Relaxed structures from a DFT study of a stack of MoSe2, WSe2 and WSe2 (bottom to top) in AbA BcB CbC stacking; sites lettered from the bottom, anions in capitals, strained to a common lattice

They can include metastable forms, forms that only their symmetry keeps from distorting, and reference structures, such as a clean host or a free molecule. Many lattices were held, and may come from another functional.

A free-standing sheet (1 Mo, 6 Se and 2 W atoms), relaxed in r2SCAN+rVV10:
9
Lattice="2.8604 -1.6514 0 2.8604 1.6514 0 0 0 31" pbc="T T F"
Se 0 0 7.236
Mo 1.907 0 8.896
Se 0 0 10.558
Se 1.907 0 13.827
W 3.814 0 15.494
Se 1.907 0 17.163
Se 3.814 0 20.428
W 1.907 0 22.097
Se 3.814 0 23.764

A free-standing sheet (1 Mo, 6 Se and 2 W atoms), relaxed in rev-vdW-DF2:
9
Lattice="2.8555 -1.6486 0 2.8555 1.6486 0 0 0 31" pbc="T T F"
Se 0 0 7.273
Mo 1.904 0 8.95
Se 0 0 10.629
Se 1.904 0 13.8
W 3.807 0 15.488
Se 1.904 0 17.178
Se 3.807 0 20.352
W 1.904 0 22.042
Se 3.807 0 23.729

A free-standing sheet (1 Mo, 6 Se and 2 W atoms), relaxed in optB86b-vdW:
9
Lattice="2.8534 -1.6474 0 2.8534 1.6474 0 0 0 31" pbc="T T F"
Se 0 0 7.258
Mo 1.902 0 8.935
Se 0 0 10.615
Se 1.902 0 13.8
W 3.805 0 15.488
Se 1.902 0 17.179
Se 3.805 0 20.366
W 1.902 0 22.056
Se 3.805 0 23.744

A free-standing sheet (1 Mo, 6 Se and 2 W atoms), relaxed in LDA:
9
Lattice="2.8144 -1.6249 0 2.8144 1.6249 0 0 0 31" pbc="T T F"
Se 0 0 7.426
Mo 1.876 0 9.085
Se 0 0 10.748
Se 1.876 0 13.814
W 3.753 0 15.487
Se 1.876 0 17.162
Se 3.753 0 20.229
W 1.876 0 21.904
Se 3.753 0 23.575
